Relaxed structures from a DFT study of interstitial O near the interface of amorphous Al2O3 on amorphous InGa3Zn2O8

They can include metastable forms and reference structures, such as a clean host or a free molecule. Learned potentials proposed many of the starting structures, and made any amorphous part.

A periodic cell (Al104Ga60In20O317Zn40, charge +1, net moment 1 μB), relaxed in HSE06:
541
Lattice="11 11 0 -11 11 0 0 0 25.3497" pbc="T T T"
Ga -2.635 3.944 0.222
O -3.147 9.365 0.232
O 7.854 9.366 0.204
Ga -2.645 14.91 0.217
O 0.267 9.905 0.287
O 0.269 20.903 0.259
In 2.523 3.906 0.384
In 2.537 14.89 0.383
O -5.392 7.199 0.727
O 5.614 7.191 0.715
Zn -3.484 11.305 0.698
Zn 7.485 11.294 0.676
Zn -7.412 11.698 0.661
Zn 3.586 11.671 0.656
Ga -1.43 9.089 0.932
Ga -5.464 16.24 0.941
Ga 5.538 16.243 0.943
Ga -1.428 20.101 0.895
Ga 3.427 7.335 0.978
Ga 3.418 18.326 0.983
O 3.678 5.467 1.117
O 3.678 16.461 1.111
O -2.066 5.498 1.151
In -0.038 6.199 1.24
O 1.504 7.721 1.18
O -5.218 14.185 1.194
O 5.783 14.182 1.193
O -2.08 16.472 1.159
In -0.062 17.185 1.168
O 1.49 18.71 1.187
O -2.018 2.864 1.594
Zn -0.069 2.899 1.628
O -2.01 13.854 1.605
O 0.331 1.007 1.706
O -7.714 10.146 1.75
O 3.271 10.117 1.735
O -8.055 13.314 1.66
O 2.963 13.298 1.656
Zn -0.062 13.887 1.652
O 0.332 11.999 1.752
Zn -9.557 9.736 1.854
Zn 1.425 9.7 1.897
O 8.974 10.533 2.139
O -2.032 10.544 2.154
O -4.726 11.358 2.2
O 6.28 11.351 2.203
O -1.141 7.806 2.335
O 0.715 15.519 2.334
O -1.134 18.794 2.278
O 0.718 4.495 2.35
Ga -4.966 13.102 2.615
Ga 6.055 13.1 2.611
O -7.101 7.816 2.749
O 3.924 7.816 2.748
O -5.02 5.516 2.781
Zn -2.715 6.409 2.778
O -5.03 16.502 2.784
Zn -2.709 17.413 2.773
O -3.769 7.997 3.129
O 7.245 8 3.09
Ga -0.729 11.396 3.146
Ga 10.271 11.422 3.103
Zn -2.299 3.667 3.283
Ga -5.412 7.293 3.304
Ga 5.61 7.284 3.302
Zn -2.327 14.685 3.267
Ga 3.854 9.866 3.44
Ga -8.215 13.02 3.439
Ga 2.842 12.993 3.436
Ga -7.173 9.899 3.468
In -3.731 10.007 3.474
In 7.294 10.006 3.479
O 0.361 9.852 3.606
O 0.381 20.89 3.557
O -6.38 13.522 3.839
O 0.923 6.739 3.905
O -3.734 13.472 3.938
O 4.655 13.537 3.85
O 7.277 13.457 3.943
Zn -6.275 15.569 3.882
Zn 4.777 15.571 3.903
Ga -0.317 19.168 3.876
Ga -0.309 8.094 3.97
Ga 1.292 15.761 4.048
Ga 1.236 4.828 4.086
O 2.881 11.34 4.133
O 0.879 17.753 4.084
O -8.163 11.371 4.151
O -1.009 1.855 4.273
O -2.314 5.234 4.315
Zn 2.781 7.141 4.275
O -1.023 12.84 4.321
O -2.362 16.235 4.338
Zn 2.796 18.138 4.298
O 5.42 9.745 4.378
O -5.603 9.755 4.395
O 1.744 2.968 4.575
O 1.773 13.924 4.554
O 3.086 16.204 4.623
O 3.077 5.223 4.672
O -8.07 8.931 5.007
O 2.959 8.905 5.014
O -2.414 10.692 4.96
O 8.612 10.688 4.965
O -5.916 7.207 5.133
O 5.159 7.208 5.136
Zn -9.431 10.344 5.133
Zn 1.61 10.33 5.12
Ga -2.739 12.537 5.218
Ga 8.291 12.522 5.212
O -1.028 19.107 5.534
Ga -5.619 13.408 5.56
Ga 5.465 13.446 5.56
O -5.222 15.219 5.616
O 5.887 15.253 5.626
O -0.969 8.04 5.655
O 0.514 4.701 5.837
O 0.533 15.652 5.789
Zn -0.312 2.911 5.877
Ga 4.621 8.836 5.944
Zn -0.328 13.897 5.881
Ga -6.423 8.837 5.965
O -4.397 12.167 6.114
O 6.628 12.153 6.121
Zn 0.073 17.52 6.121
In -3.206 4.966 6.212
In -3.331 15.897 6.163
Zn 4.765 5.889 6.416
Zn 4.795 16.858 6.423
O -2.254 2.84 6.515
In 2.422 3.865 6.528
O -2.312 13.925 6.521
In 2.427 14.837 6.52
Zn -0.267 6.338 6.599
In -1.893 9.59 6.701
In 9.137 9.601 6.728
O 0.604 10.299 6.714
O 4.028 13.422 6.733
O 0.563 21.289 6.733
O -7.02 13.404 6.759
O -6.48 10.423 6.994
O 4.54 10.411 6.982
O -1.63 16.879 7.114
O 7.114 9.172 7.244
O -3.897 9.181 7.255
Ga -4.714 10.808 7.369
Ga 6.303 10.804 7.379
O 1.418 18.112 7.369
O 0.944 2.478 7.467
O -1.831 5.723 7.47
O 1.294 7.067 7.521
O 0.917 13.485 7.469
O -4.633 16.959 7.597
O 3.63 5.09 7.749
O -4.703 6.001 7.659
O 3.603 16.074 7.724
O -6.772 8.031 7.778
O 4.255 8.003 7.758
Ga 0.85 8.769 7.807
Zn -9.524 11.606 7.794
Zn 1.489 11.62 7.779
Ga 0.859 19.741 7.82
O -2.112 11.297 8.046
O 8.89 11.243 8.144
O -1.189 16.418 8.242
Ga 4.435 12.906 8.444
O -0.893 19.696 8.443
O -0.895 8.927 8.525
Ga -6.578 12.889 8.465
In -2.977 13.188 8.523
In 8.044 13.21 8.507
Zn 2.857 6.708 8.719
Ga 3.876 9.75 8.653
Ga -7.146 9.755 8.677
O -4.889 12.142 8.702
O 6.121 12.156 8.697
Zn 2.874 17.685 8.694
In -4.817 7.811 8.785
In 6.197 7.802 8.766
O 2.072 9.459 8.944
O -7.864 11.699 8.893
O 3.148 11.708 8.866
Ga -5.586 15.812 8.925
O -8.966 9.489 8.958
Ga 5.45 15.819 8.955
O -3.878 3.985 9.07
O -3.913 14.961 9.081
Ga 0.37 2.751 9.242
Zn -2.219 5.138 9.248
Ga 0.353 13.722 9.258
O -1.351 3.223 9.554
O -5.53 9.669 9.64
O 5.491 9.685 9.617
O -1.38 14.117 9.646
O -6.532 14.282 9.645
O 4.471 14.289 9.641
O 0.263 0.884 9.735
Ga -1.381 10.88 9.746
O 0.276 11.838 9.69
O 1.607 3.96 9.868
O 4.897 6.289 9.946
Ga 9.586 10.989 9.869
O 1.582 14.94 9.881
Zn -2.408 15.944 9.886
O -3.21 18.233 9.942
O -6.143 6.282 9.971
O -3.201 7.284 9.968
Ga -1.487 7.908 9.952
Ga -1.501 18.883 9.959
O -0.891 6.239 10.35
Zn -9.065 11.039 10.389
Zn 1.958 11.024 10.367
Zn -4.697 11.191 10.583
Zn 6.278 11.248 10.566
O -2.776 11.919 10.565
O 8.199 12.048 10.596
O 2.072 17.904 10.609
O 2.175 6.889 10.681
O -1.011 17.286 10.698
Ga 3.081 3.344 10.846
Ga 3.079 14.333 10.84
O -1.192 9.459 11.019
O -1.224 20.482 10.988
In 0.746 5.403 11.226
In 0.737 16.384 11.241
O -8.008 9.785 11.357
O 3.011 9.788 11.358
O -8.55 12.745 11.525
O 2.447 12.729 11.51
In -1.839 2.628 11.705
Ga 4.418 6.385 11.746
In -1.802 13.457 11.74
Zn -3.164 6.32 11.763
Ga 4.45 17.351 11.776
Ga 2.212 8.284 11.936
Zn -3.146 17.423 11.871
Ga 2.195 19.262 11.887
O 3.589 4.664 12.04
O -2.815 15.456 12.039
O 3.57 15.65 12.046
O -0.013 3.561 12.086
O -5.671 12.004 12.07
O 5.328 12.035 12.071
O -0.036 14.524 12.099
O -2.808 4.467 12.158
O -4.922 6.924 12.417
O 6.052 6.986 12.4
Zn -7.311 11.135 12.553
Zn 3.72 11.122 12.561
O -0.703 1.064 12.811
Ga 1.077 1.534 12.805
Ga 1.114 12.504 12.822
Ga -1.133 9.101 12.875
O -0.658 11.996 12.86
Ga -1.126 20.129 12.858
O 3.504 7.466 13.01
O -2.493 7.842 12.981
O 0.641 8.324 13.015
O 3.485 18.444 12.976
O -2.534 18.933 13.007
O 0.627 19.316 12.987
O 0.683 5.652 13.32
O 0.711 16.623 13.33
Ga -4.798 12.854 13.404
Ga 6.203 12.855 13.428
O 2.02 11.038 13.536
O -9.024 11.053 13.52
Ga -4.248 8.243 13.561
Ga 6.696 8.308 13.56
O -2.947 13.092 13.582
O 8.045 13.113 13.633
O -4.97 14.669 13.65
O 6.004 14.665 13.695
Al -3.169 4.096 13.848
O -4.419 10.037 13.794
O 6.524 10.093 13.807
Zn -6.846 15.149 13.776
Al -3.152 15.102 13.772
Zn 4.13 15.132 13.787
Al 0.159 4.07 13.86
Al 0.164 15.045 13.858
O 1.373 2.792 14.049
O 1.391 13.778 14.05
Al 0.734 7.066 14.306
Al 0.726 18.062 14.282
O 9.735 10.043 14.449
O -1.275 10.003 14.474
O -1.458 4.038 14.608
Ga -1.521 11.913 14.617
Ga 9.454 11.955 14.586
O -1.469 15.012 14.57
O -3.475 16.627 14.743
O -3.493 5.608 14.812
Al -7.242 7.503 14.821
Al 3.768 7.504 14.847
O 4.237 5.712 15.024
O 4.217 16.711 15.022
O -5.211 7.616 15.105
O 5.795 7.628 15.108
O -7.586 9.306 15.091
O 3.423 9.303 15.119
O -5.455 12.37 15.116
O 5.527 12.381 15.142
Al -8.953 10.477 15.155
Al 2.063 10.47 15.176
O 2.124 6.814 15.299
Al -4.503 10.845 15.326
O 2.112 17.828 15.289
O -0.655 18.292 15.315
O -0.64 7.278 15.352
Al 6.482 10.87 15.358
O 3.34 3.44 15.507
O 3.32 14.445 15.529
Al -5.111 5.799 15.643
Al -5.084 16.799 15.611
Al -2.206 6.494 15.741
Al -2.217 17.511 15.726
Al 1.51 2.518 15.822
Al 1.523 13.519 15.828
O -0.431 1.919 15.88
O 0.863 4.301 15.879
Al 2.569 5.132 15.865
O -2.914 11.39 15.913
O 8.085 11.39 15.921
O -0.425 12.911 15.882
O 0.841 15.295 15.864
Al 2.549 16.144 15.86
Al -1.009 20.005 15.944
Al -1.005 8.984 15.977
O 0.727 9.652 16.048
O -8.662 11.963 16.049
O 0.721 20.656 16.039
O -2.695 8.213 16.107
O 2.34 11.962 16.062
O -2.691 19.235 16.1
Al -6.161 13.707 16.169
Al 4.824 13.716 16.188
Al -1.139 3.575 16.389
Al -1.135 14.575 16.37
O -5.218 9.805 16.528
O 5.782 9.807 16.547
O -5.117 15.133 16.46
O 5.857 15.14 16.5
Al 6.643 8.223 16.748
Al -6.883 9.355 16.738
Al -4.364 8.217 16.751
Al 4.121 9.351 16.766
O -1.948 5.192 16.947
O -1.946 16.189 16.909
O -2.835 2.887 16.969
O -6.892 7.645 17.017
O 4.112 7.638 17.024
O -2.825 13.879 16.964
O -4.256 6.38 17.189
O -4.229 17.378 17.155
Al -3.618 4.436 17.371
Al -3.606 15.427 17.354
Al -2.946 12.221 17.482
Al 8.056 12.226 17.486
O 2.659 5.301 17.611
O -8.037 10.204 17.636
O 2.646 16.308 17.605
O 2.96 10.204 17.65
O -6.593 12.958 17.663
O 4.396 12.957 17.678
O 1.641 2.579 17.767
Al 1.216 9.63 17.779
O 1.637 13.583 17.771
Al 1.213 20.632 17.77
Al -8.221 12.036 17.909
Al 2.773 12.036 17.921
Al 2.937 6.972 18.15
O -0.723 9.128 18.099
Al 2.939 17.978 18.148
O -0.716 20.132 18.103
O -0.575 3.487 18.197
O 1.486 7.965 18.244
O -0.58 14.489 18.188
O 1.488 18.969 18.238
Al 1.279 4.345 18.341
O -4.369 11.624 18.335
O 6.631 11.628 18.338
Al 1.279 15.346 18.348
Al 0.028 1.818 18.528
O -4.067 8.543 18.477
O 6.93 8.531 18.477
O -1.538 11.828 18.476
O 9.466 11.835 18.477
Al 0.021 12.819 18.524
O 0.217 5.743 18.602
O -10.003 11.226 18.577
O 0.991 11.226 18.577
O 0.217 16.745 18.595
Al -3.658 6.842 18.942
Al -1.438 16.073 18.946
Al -3.654 17.832 18.931
Al -1.442 5.076 18.956
Al -0.157 7.447 18.963
Al -0.156 18.452 18.953
O -3.4 4.794 19.093
O -1.912 6.879 19.087
O -3.396 15.796 19.074
O -1.909 17.875 19.071
Al -5.765 12.562 19.211
Al 5.23 12.56 19.219
Al -1.446 10.263 19.338
Al 9.56 10.267 19.334
Al -4.529 10.069 19.394
Al 6.471 10.066 19.391
O -6.187 9.366 19.646
O 4.808 9.366 19.634
O -7.502 11.945 19.66
O 3.489 11.943 19.673
O 3.556 6.801 19.773
O 3.553 17.801 19.773
O 1.978 4.256 20.067
O 6.055 6.444 20.089
O -4.947 6.45 20.102
O -4.94 13.921 20.13
O 6.054 13.918 20.139
O 1.977 15.254 20.07
O 0.577 1.911 20.241
O -2.938 10.094 20.221
O 8.065 10.097 20.211
O 0.569 12.911 20.237
Al -9.915 11.164 20.468
Al 1.079 11.164 20.469
Al -4.764 15.707 20.524
Al 6.235 15.708 20.528
Al -6.003 7.844 20.631
Al 4.999 7.842 20.619
O -8.803 9.755 20.59
O 2.189 9.752 20.59
O -5.187 11.475 20.625
O 5.81 11.467 20.625
O -1.131 4.715 20.681
O 0.273 7.51 20.682
Al -7.127 10.482 20.669
Al 3.867 10.473 20.671
O -1.128 15.711 20.669
O 0.274 18.511 20.674
Al 3.033 5.504 20.82
O -0.465 10.335 20.765
Al 3.032 16.503 20.822
O -0.461 21.338 20.763
Al 1.4 3.045 21.241
Al 1.397 14.039 21.24
O 4.458 4.606 21.391
O 4.457 15.606 21.395
Al 0.133 5.838 21.533
Al 1.815 8.16 21.53
Al -4.333 12.829 21.478
Al 6.666 12.821 21.48
Al 0.13 16.838 21.519
Al 1.817 19.158 21.524
O -4.663 8.613 21.598
O 6.343 8.615 21.576
O 1.891 6.263 21.921
O -7.322 8.2 21.88
O 3.683 8.211 21.872
Al -3.297 9.583 21.884
Al 7.704 9.589 21.872
O 1.883 17.256 21.919
O -3.732 4.887 22.037
O -2.659 13.354 21.977
O 8.339 13.356 21.973
O -3.726 15.883 22.029
Al -2.049 4.222 22.143
Al -2.036 15.226 22.142
O -8.226 13.452 22.248
O -9.903 11.414 22.266
O 1.09 11.417 22.264
O 2.768 13.453 22.253
O 0.51 4 22.388
O 0.491 14.979 22.385
O -6.995 10.938 22.476
O 3.999 10.938 22.477
Al -0.285 10.186 22.582
Al 4.223 14.381 22.65
Al -0.282 21.187 22.575
O -1.812 9.066 22.712
Al -6.779 14.387 22.65
O -1.813 20.068 22.701
O -1.122 6.044 22.777
O 7.199 11.108 22.839
O 5.709 13.445 22.843
O -5.289 13.455 22.842
O -1.135 17.039 22.753
O -3.801 11.106 22.85
O 0.903 8.841 23.038
Al -8.431 11.826 23.032
Al 2.562 11.824 23.034
O 0.905 19.839 23.028
Al -4.35 5.781 23.443
O -5.918 6.411 23.447
O 5.086 6.411 23.432
Al -4.349 16.771 23.436
Al -1.673 7.486 23.545
Al -6.715 7.926 23.483
Al 4.285 7.924 23.473
Al -5.534 10.814 23.51
Al 5.466 10.814 23.502
Al -2.475 12.362 23.46
Al 8.526 12.369 23.459
Al -1.678 18.483 23.518
O -1.682 3.783 23.939
O -0.972 11.482 23.871
O 10.029 11.485 23.86
O -1.678 14.784 23.944
O -3.345 7.124 24.031
O -3.342 18.116 24.021
Al 0.081 3.994 24.056
O -5.546 9.156 24.14
O 5.46 9.152 24.126
Al 0.087 14.956 24.056
O -6.892 14.485 24.409
O 4.114 14.476 24.409
O 2.957 8.03 24.632
O 2.952 19.032 24.64
O -8.85 11.558 24.685
O 2.144 11.553 24.686
O -4.306 4.597 24.831
Al 1.122 8.403 24.781
Al -5.236 13.597 24.761
Al 5.769 13.588 24.764
O -4.311 15.588 24.824
Al 1.123 19.401 24.769
O -5.82 11.866 24.898
O 5.185 11.852 24.903
O -3.413 12.919 24.868
O 7.581 12.91 24.862
O 0.565 2.611 25.044
O 0.961 5.165 25.016
O -0.665 7.719 24.991
Al 6.644 8.19 25.041
O 0.972 16.142 24.994
O -0.663 18.71 24.961
Al -4.358 8.197 25.056
O 0.561 13.593 25.071
Al 0.435 0.769 25.192
Al 0.435 11.752 25.223
